Relaxed structures from a DFT study of gaseous Pt(CO)3(NH3); name: amminetricarbonylplatinum

They can include metastable forms and fragments. An ion may have rearranged or come apart. Learned potentials proposed many of the starting structures.

The neutral form of Pt(CO)3(NH3) (3 C, 3 H, 1 N, 3 O and 1 Pt atoms, singlet), relaxed in ωB97X-D3(BJ):
11
pbc="F F F"
Pt 0.287 0.582 -0.292
C 0.095 0.197 -2.184
O 0.022 0.057 -3.312
C -0.863 1.979 0.411
O -1.485 2.861 0.771
C 2.092 0.515 0.418
O 3.168 0.554 0.786
N -0.722 -1.468 0.74
H -0.219 -2.297 0.449
H -1.689 -1.568 0.462
H -0.686 -1.412 1.75

The cation of Pt(CO)3(NH3) (3 C, 3 H, 1 N, 3 O and 1 Pt atoms, charge +1, doublet), relaxed in ωB97X-D3(BJ):
11
pbc="F F F"
Pt 0.227 0.362 -0.196
C 0.451 -0.648 -1.915
O 0.719 -1.214 -2.848
C -0.715 1.66 1.01
O -1.112 2.41 1.746
C 1.781 1.526 -0.492
O 2.575 2.275 -0.765
N -0.848 -1.373 0.745
H -0.398 -2.258 0.526
H -1.813 -1.441 0.431
H -0.866 -1.298 1.758

The anion of Pt(CO)3(NH3) (3 C, 3 H, 1 N, 3 O and 1 Pt atoms, charge -1, doublet), relaxed in ωB97X-D3(BJ):
11
pbc="F F F"
Pt 0.156 0.814 1.013
C -1.544 1.613 0.683
O -2.578 2.092 0.475
C 1.75 1.803 0.663
O 2.718 2.401 0.442
C 0.255 -0.968 1.681
O 0.311 -2.062 2.062
N -0.139 -1.447 -2.033
H -1.148 -1.339 -2.065
H 0.187 -0.653 -1.481
H 0.032 -2.254 -1.439
